Relaxed structures: amorphous In69Mg26W5 oxide

A learned potential made each cell by melting and quenching, and DFT then relaxed it at 0 K.

A cell of the glass, with its volume free (In28Mg11O59W2), relaxed in r2SCAN+rVV10:
100
Lattice="10.8639 0 0 0 10.8639 0 0 0 10.8639" pbc="T T T"
In 10.777 0.461 0.045
O 0.107 3.786 0.124
In 2.168 8.624 0.204
O 3.568 7.069 0.342
In 9.672 7.801 0.315
In 5.394 10.234 0.289
In 4.957 2.716 0.644
Mg 1.901 2.955 0.794
O 6.744 8.686 0.767
O 0.04 9.422 0.851
O 9.015 1.414 1.038
W 7.3 4.719 1.047
Mg 5.414 7.241 0.996
O 3.487 9.794 1.406
O 5.825 0.989 1.646
O 0.879 1.395 1.694
O 1.182 7.376 1.938
Mg 10.311 2.819 1.955
O 8.748 4.176 2.035
O 3.46 2.343 2.106
O 6.9 6.179 2.148
O 6.032 3.823 2.212
O 9.296 7.421 2.257
In 7.808 0.468 2.526
O 0.922 4.199 2.508
Mg 7.435 8.094 2.527
In 2.591 0.418 2.577
O 3.719 5.213 2.834
In 2.976 7.124 2.825
Mg 10.792 8.865 2.779
In 10.754 5.953 3.042
O 5.044 7.629 2.952
O 9.433 10.269 3.337
Mg 5.216 1.885 3.453
O 1.338 10.004 3.609
In 2.632 3.702 3.714
O 6.941 9.606 3.686
O 9.962 2.307 3.831
In 5.526 5.521 3.759
Mg 0.043 0.603 3.97
O 4.143 0.282 4.135
O 7.079 1.688 4.149
In 8.306 3.468 4.192
In 4.866 9.218 4.296
O 1.68 1.849 4.442
O 10.758 7.66 4.426
O 9.847 4.939 4.769
O 2.956 7.853 4.82
O 4.288 2.922 4.941
O 6.913 4.649 5.057
In 8.59 9.51 5.156
O 1.74 4.763 5.358
In 0.235 3.269 5.472
In 1.314 8.994 5.501
O 4.776 6.004 5.69
In 3.119 1.184 5.814
O 8.171 7.638 5.915
O 10.56 10.388 5.853
Mg 7.204 1.442 6.102
In 9.927 6.571 6.074
O 5.564 8.879 6.144
O 9.048 2.623 6.328
In 2.749 6.259 6.443
In 5.142 4.063 6.542
Mg 6.357 7.09 6.482
O 2.737 10.08 6.751
O 8.05 10.742 6.824
O 0.826 7.371 6.938
O 0.942 2.051 7.099
In 10.036 0.935 7.308
O 6.428 2.668 7.326
In 7.99 4.019 7.529
O 3.645 1.598 7.776
O 3.542 4.59 7.816
O 6.523 5.521 7.767
In 4.443 8.918 7.832
O 9.303 5.682 8.009
O 3.412 7.185 8.239
O 0.799 4.507 8.446
In 2.337 3.039 8.527
O 6.393 8.288 8.535
Mg 0.198 7.951 8.646
In 2.444 0.089 8.706
In 7.755 9.896 8.75
O 9.457 0.486 9.235
O 9.102 3.383 9.236
In 7.496 6.684 9.187
O 9.083 8.285 9.241
O 1.194 9.429 9.385
W 10.358 4.769 9.619
In 4.028 5.697 9.618
O 3.996 9.878 9.612
O 6.718 0.391 9.875
O 1.606 1.567 9.965
O 0.133 6.528 10.07
Mg 8.09 1.79 10.173
O 3.427 3.739 10.467
O 6.004 5.792 10.629
O 8.626 5.621 10.718
O 6.873 3.307 10.759

A cell of the glass, with its volume free (In28Mg10O58W2), relaxed in r2SCAN+rVV10:
98
Lattice="10.7747 0 0 0 10.7747 0 0 0 10.7747" pbc="T T T"
O 0.899 10.188 0.105
O 8.892 9.338 0.172
Mg 1.931 4.434 0.414
In 8.07 4.659 0.366
In 4.657 6.643 0.384
O 9.932 2.026 0.512
In 5.174 3.296 0.722
O 6.188 8.084 0.679
O 6.019 5.14 0.795
In 8.165 0.929 0.907
In 2.303 0.822 0.969
In 10.746 8.392 0.968
O 7.166 2.761 1.209
O 6.339 10.755 1.204
O 3.736 10.065 1.748
O 3.925 2.181 1.833
O 3.26 6.6 1.95
In 7.7 8.898 2.019
In 10.56 2.968 2.307
O 1.559 4.053 2.324
O 8.997 4.494 2.262
O 9.429 7.592 2.435
O 1.187 1.251 2.733
O 1.073 8.776 2.691
In 5.096 0.715 2.792
O 8.657 10.636 2.771
In 3.161 8.43 2.915
Mg 7.582 3.256 3.172
Mg 2.416 5.476 3.304
In 8.3 6.078 3.543
O 7.068 7.793 3.661
O 6.639 4.815 3.817
O 6.605 1.769 4.036
O 9.321 2.44 3.963
Mg 0.007 7.64 3.964
O 5.623 9.862 3.977
Mg 1.002 10.385 3.986
In 2.304 2.483 4.083
O 4.532 7.37 4.389
O 4.017 1.374 4.533
In 8.168 0.517 4.683
O 3.338 4.353 4.701
O 1.593 6.564 4.693
O 2.669 9.371 4.692
O 0.615 3.743 4.975
In 5.13 5.441 5.024
O 9.5 6.61 5.106
W 5.924 8.478 5.079
O 0.023 9.179 5.359
O 1.453 0.988 5.484
In 5.468 2.23 5.816
W 9.896 3.012 5.847
O 7.575 9.508 5.815
O 8.425 4.023 5.981
O 6.487 6.927 6.125
In 3.279 10.744 6.102
O 9.558 1.235 6.192
In 1.979 7.975 6.193
In 1.841 4.989 6.294
In 9.21 8.204 6.37
O 4.875 9.148 6.464
O 5.7 4.176 6.712
Mg 0.307 10.744 6.831
O 7.003 1.335 6.901
O 3.555 6.549 7.231
O 4.273 1.284 7.285
In 7.435 5.394 7.407
O 10.562 3.485 7.457
O 0.947 6.463 7.547
O 1.998 9.574 7.525
O 2.702 3.757 7.731
O 9.475 9.727 7.838
Mg 7.537 10.402 7.755
O 8.692 6.965 7.993
Mg 4.993 7.875 8.006
In 4.435 4.783 8.376
O 0.651 1.061 8.537
In 6.986 2.373 8.673
In 3.028 1.919 8.767
O 5.975 6.279 8.829
O 6.339 9.242 8.844
Mg 2.414 6.756 9.013
O 8.087 4.072 9.052
In 10.333 6.277 9.147
O 5.098 2.944 9.43
O 8.092 0.834 9.501
In 0.071 2.817 9.486
Mg 2.189 9.453 9.511
In 10.045 10.61 9.616
In 7.541 7.811 9.746
O 3.789 8.146 9.711
O 3.457 0.207 9.952
O 0.928 7.657 10.015
O 3.319 5.34 10.128
O 0.196 4.686 10.284
O 2.018 2.576 10.502
In 5.064 9.789 10.592
O 8.842 6.521 10.659

A cell of the glass, with its volume free (In28Mg11O59W2), relaxed in r2SCAN+rVV10:
100
Lattice="10.7984 0 0 0 10.7984 0 0 0 10.7984" pbc="T T T"
O 0.828 1.796 0.212
In 10.487 10.72 0.244
O 6.272 6.655 0.522
O 8.953 4.627 0.601
O 3.524 4.848 0.602
In 7.374 0.858 0.746
O 3.86 7.917 0.739
O 3.895 10.587 0.71
In 7.864 7.941 1.202
Mg 4.777 3.168 1.288
O 1.345 9.904 1.342
Mg 1.727 4.937 1.385
In 2.427 1.08 1.467
O 9.549 9.17 1.506
In 4.5 6.216 1.79
O 0.416 6.477 1.768
O 0.341 3.593 1.922
In 7.415 4.213 1.923
O 6.992 9.878 1.877
O 6.446 2.182 2.048
In 4.941 9.346 1.992
O 9.419 1.206 2.236
O 3.732 2.177 2.647
O 5.569 4.634 2.702
O 8.088 6.411 2.7
In 0.472 8.469 2.716
W 10.359 2.507 3.126
Mg 9.852 5.598 3.164
O 1.205 1.453 3.287
O 2.877 5.083 3.296
O 5.233 7.55 3.3
Mg 8.575 10.319 3.309
O 8.862 3.635 3.401
O 2.235 7.802 3.564
O 4.355 10.297 3.693
In 5.325 1.377 3.89
In 2.516 3.099 4.07
O 10.481 9.886 4.085
Mg 7.029 7.246 4.152
O 7.332 0.822 4.423
O 0.585 4.093 4.361
O 10.481 7.023 4.423
In 4.859 5.187 4.58
O 7.845 8.93 4.639
In 3.735 8.512 4.726
In 1.624 6.142 4.795
O 10.162 1.859 4.976
O 4.538 3.198 4.975
In 0.947 0.278 5.331
In 8.153 2.378 5.49
In 9.663 8.583 5.594
O 6.515 6.025 5.652
O 3.619 6.427 5.721
Mg 6.618 10.159 5.739
O 2.009 2.108 5.923
O 9.024 4.174 6.009
O 5.128 0.758 6.05
O 2.275 9.554 6.091
O 5.2 8.703 6.241
In 0.246 3.525 6.45
O 0.945 5.516 6.735
O 10.435 10.203 6.821
In 4.078 2.49 6.874
Mg 5.165 6.839 6.986
In 8.048 5.57 7.109
In 3.964 10.138 7.169
O 8.023 1.568 7.343
O 9.14 7.443 7.385
O 7.507 9.63 7.429
O 5.556 3.661 7.828
Mg 9.531 0.691 8.143
O 2.732 3.709 8.231
Mg 0.565 9.162 8.192
O 3.525 1.028 8.251
O 0.003 2.372 8.254
O 6.768 6.931 8.374
In 2.012 5.746 8.456
O 4.076 6.235 8.67
W 8.093 8.548 8.684
In 7.09 2.661 8.832
O 8.428 4.343 8.801
O 4.123 9.311 9.089
In 1.892 1.912 9.179
O 9.55 9.558 9.237
O 1.225 7.634 9.359
O 1.255 10.516 9.398
In 4.372 4.187 9.548
O 6.334 1.029 9.817
In 5.175 7.657 9.807
Mg 4.521 0.6 9.882
O 6.925 8.995 10.026
O 0.828 4.849 10.102
O 8.73 7.136 10.138
O 9.032 1.341 10.231
In 10.067 3.308 10.167
Mg 7.511 5.475 10.151
In 2.491 9.144 10.488
O 3.636 2.29 10.599
O 6.227 3.941 10.648
In 10.586 6.564 10.612

A cell of the glass, with its volume free (In28Mg10O58W2), relaxed in r2SCAN+rVV10:
98
Lattice="10.8046 0 0 0 10.8046 0 0 0 10.8046" pbc="T T T"
In 5.721 7.766 0.044
In 8.005 10.005 0.137
O 1.431 10.156 0.067
In 0.018 6.713 0.172
Mg 2.625 8.568 0.197
Mg 8.768 2.143 0.455
In 3.035 0.737 0.69
Mg 1.191 3.176 0.823
O 4.001 6.832 0.794
O 9.652 0.323 0.868
O 7.3 3.364 1.051
Mg 10.765 9.428 1.337
O 6.855 6.406 1.366
O 3.723 9.665 1.454
O 9.529 5.47 1.552
O 1.258 7.845 1.551
O 10.139 2.826 1.663
O 6.639 9.346 1.662
O 5.099 1.504 1.805
O 2.256 2.105 2.139
Mg 5.143 6.121 2.356
O 1.153 4.558 2.486
Mg 8.36 6.712 2.63
O 9.488 8.4 2.702
O 4.871 4.297 2.832
In 5.158 10.502 2.818
W 10.198 4.308 2.885
In 6.451 2.863 2.962
In 2.739 8.506 2.976
O 0.565 10.541 3.024
O 7.758 0.916 3.145
In 9.801 1.067 3.099
In 3.026 3.692 3.41
O 4.462 7.533 3.466
In 7.799 9.316 3.464
O 8.319 3.931 3.557
Mg 1.97 0.934 3.7
O 3.374 10.426 4.05
O 10.63 2.776 4.181
O 10.076 5.616 4.223
Mg 10.664 9.084 4.175
O 7.33 7.305 4.278
O 1.682 8.385 4.708
O 6.097 9.804 4.655
O 5.944 2.13 4.821
O 2.387 5.083 4.846
O 2.753 2.299 4.986
O 9.094 10.254 4.959
In 0.921 6.462 5.276
In 5.346 7.778 5.271
In 7.313 0.682 5.453
In 8.763 3.842 5.611
O 10.283 7.886 5.757
O 0.796 0.405 5.966
Mg 4.486 1.95 6.022
In 8.436 7.035 6.016
In 2.603 10.072 6.01
In 0.901 2.538 6.075
O 5.185 5.936 6.166
O 8.732 1.977 6.407
O 10.559 4.296 6.609
In 3.333 4.947 6.687
O 7.865 5.241 6.778
O 4.004 8.563 6.833
In 10.014 9.748 6.894
O 1.881 6.503 7.118
O 3.667 0.611 7.263
O 4.615 3.422 7.344
O 6.525 0.619 7.404
O 8.314 8.5 7.414
O 1.482 9.079 7.692
O 1.869 3.483 7.757
In 6.059 5.036 7.883
W 2.714 7.816 8.178
In 8.086 1.743 8.394
O 9.557 0.047 8.547
O 3.883 6.133 8.525
In 5.189 10.258 8.472
In 3.312 2.306 8.723
In 10.797 4.286 8.713
O 6.964 3.557 9.142
Mg 8.288 7.65 9.129
O 6.699 6.4 9.415
O 3.891 8.745 9.41
O 9.484 5.806 9.533
O 9.795 2.62 9.571
O 6.668 9.109 9.604
O 1.748 7.338 9.7
In 0.168 0.639 9.864
O 4.448 0.89 9.882
O 1.749 1.948 10.177
O 7.397 1.083 10.292
In 3.184 5.406 10.345
O 4.056 3.568 10.355
O 1.156 4.841 10.506
O 9.463 8.391 10.637
In 5.772 2.388 10.702
In 7.749 5.052 10.669

A cell of the glass, with its volume free (In28Mg11O59W2), relaxed in r2SCAN+rVV10:
100
Lattice="10.943 0 0 0 10.943 0 0 0 10.943" pbc="T T T"
Mg 5.517 5.988 0.068
Mg 10.424 6.591 0.058
In 5.173 0.299 0.174
O 5.772 2.257 0.158
O 2.925 0.882 0.396
O 1.041 3.324 0.878
O 0.199 10.881 0.869
O 6.844 4.645 0.959
O 9.285 8.012 0.981
O 9.584 5.071 1.069
In 4.202 8.455 1.292
O 2.182 9.311 1.296
O 3.795 4.165 1.364
In 8.463 0.77 1.515
Mg 0.04 8.941 1.628
In 8.002 6.362 1.746
O 5.966 7.215 1.737
In 2.683 2.467 1.852
In 5.672 3.311 2.119
Mg 10.49 3.682 2.142
O 4.755 10.332 2.052
O 0.744 7.023 2.214
O 7.696 9.909 2.39
O 9.809 1.829 2.624
O 7.039 1.785 2.828
O 3.41 6.802 2.79
O 4.273 2.043 3.156
Mg 0.111 0.657 3.516
O 1.52 2.004 3.549
W 1.774 6.652 3.624
O 10.614 9.659 3.584
In 6.067 10.851 3.578
O 6.088 4.697 3.69
In 5.38 6.692 3.661
O 8.252 6.929 3.758
O 9.855 4.104 3.986
In 8.566 9.016 4.012
O 1.768 4.908 4.053
In 8.575 2.15 4.323
O 5.592 8.701 4.471
O 2.486 8.064 4.711
In 3.132 1.407 4.778
O 7.912 0.132 4.894
O 0.232 6.995 4.917
In 0.595 3.374 5.122
In 9.427 5.811 5.166
O 4.811 0.322 5.296
O 10.482 1.46 5.341
In 0.72 9.015 5.32
Mg 3.858 9.348 5.46
In 6.211 4.445 5.73
O 5.03 6.28 5.73
O 2.108 10.605 5.662
O 7.712 3.046 5.94
O 8.297 8.678 6.118
In 6.367 7.908 6.345
O 2.048 2.355 6.358
O 7.761 5.853 6.461
O 10.573 4.528 6.653
In 8.548 10.684 6.855
O 10.705 9.765 6.992
In 0.72 0.749 7.085
O 4.717 3.789 7.097
O 4.888 9.301 7.193
In 5.314 0.344 7.33
In 9.02 3.233 7.526
In 4.216 5.796 7.713
Mg 3.095 2.842 7.882
O 7.114 0.995 7.973
O 9.724 1.287 7.962
O 2.875 7.245 8.065
O 5.891 7.064 8.242
Mg 0.371 5.171 8.516
In 7.797 6.207 8.555
O 4.268 1.481 8.668
In 10.248 8.67 8.697
O 7.409 4.054 8.816
O 9.846 6.663 8.815
Mg 4.457 8.433 8.93
O 8.493 9.646 8.94
O 1.813 3.685 9.015
In 5.612 3.035 9.171
O 1.081 0.637 9.268
O 9.987 3.943 9.281
Mg 8.407 0.663 9.454
O 4.567 4.79 9.613
O 2.872 9.572 9.668
Mg 2.123 7.628 9.841
In 0.305 2.445 10.065
O 1.112 6.019 10.182
O 0.529 8.744 10.321
O 7.365 6.785 10.495
O 5.408 9.251 10.469
In 8.39 3.868 10.743
In 2.684 4.84 10.711
O 9.2 1.944 10.79
O 3.77 7.017 10.781
W 1.749 10.479 10.813
O 7.339 0.012 10.934
In 7.517 8.873 10.902

A cell of the glass, with its volume free (In28Mg10O58W2), relaxed in r2SCAN+rVV10:
98
Lattice="10.7339 0 0 0 10.7339 0 0 0 10.7339" pbc="T T T"
O 0.603 5.86 0.179
O 5.147 0.045 0.334
In 10.011 1.768 0.505
O 8.947 3.627 0.547
O 3.059 9.094 0.536
W 7.067 7.431 0.672
O 3.759 3.622 0.816
In 1.549 7.555 1.006
In 7.199 0.161 1.135
O 0.972 3.097 1.12
O 3.275 6.358 1.251
O 0.842 0.364 1.383
O 6.362 2.229 1.429
O 6.44 5.739 1.389
Mg 10.604 4.724 1.541
O 5.668 8.217 1.767
O 8.346 8.172 1.768
O 9.001 0.665 2.051
In 7.485 4.029 2.113
Mg 4.337 9.755 2.053
In 3.054 4.734 2.518
In 10.278 9.855 2.592
In 1.694 1.811 2.698
O 0.426 7.984 2.819
O 3.439 0.61 2.896
O 9.182 5.098 2.877
O 6.162 10.583 2.98
O 1.189 5.421 3.145
In 5.182 1.786 3.341
O 3.334 8.544 3.423
In 8.938 7.136 3.513
In 5.276 7.532 3.746
O 3.459 3.155 3.85
O 6.309 3.594 3.796
O 0.815 0.115 4.05
O 0.575 2.884 4.081
O 3.934 5.952 4.142
In 1.943 7.036 4.264
Mg 10.51 4.73 4.44
O 7.072 6.691 4.419
O 8.996 9.213 4.376
In 2.682 10.099 4.624
In 7.168 10.248 4.844
Mg 4.82 4.429 5.005
O 8.42 1.196 5.089
In 10.406 1.341 5.296
O 9.909 6.739 5.347
O 5.382 9.051 5.349
O 5.792 1.374 5.4
Mg 2.12 3.235 5.382
In 7.426 2.912 5.504
O 9.13 4.109 5.688
O 1.659 8.502 5.764
O 1.394 5.149 5.945
In 10.258 8.718 6.077
O 3.065 0.626 6.231
In 8.076 5.901 6.315
O 6.292 4.419 6.426
O 3.522 3.928 6.577
O 0.781 2.479 6.652
Mg 5.227 7.706 6.845
In 4.997 0.13 6.911
O 10.454 10.645 6.934
O 3.587 6.666 7.011
O 7.111 10.17 7.246
Mg 10.214 3.783 7.414
O 6.886 7.079 7.438
W 2.296 5.379 7.558
Mg 2.512 8.403 7.595
In 1.699 1.085 7.804
In 5.082 3.673 7.918
O 4.391 9.133 7.994
O 8.499 2.885 8.062
O 9.493 8.36 8.083
O 9.324 5.414 8.154
In 7.691 1.086 8.309
O 1.414 6.874 8.252
O 5.586 1.632 8.422
Mg 7.579 8.557 8.351
O 1.169 4.227 8.515
O 1.779 9.878 8.655
O 3.527 4.779 9.01
In 10.296 10.022 9.092
In 10.292 6.83 9.412
O 0.349 1.218 9.518
In 8.085 4.422 9.514
O 2.987 1.764 9.618
O 6.051 3.993 9.774
O 5.555 7.101 10.023
In 4.758 9 10.01
O 8.523 0.473 10.098
Mg 2.097 3.576 10.214
O 7.083 8.972 10.272
O 8.28 6.435 10.403
In 2.095 0.055 10.539
In 4.942 2.108 10.556
O 0.052 8.644 10.617
In 4.653 5.413 10.729
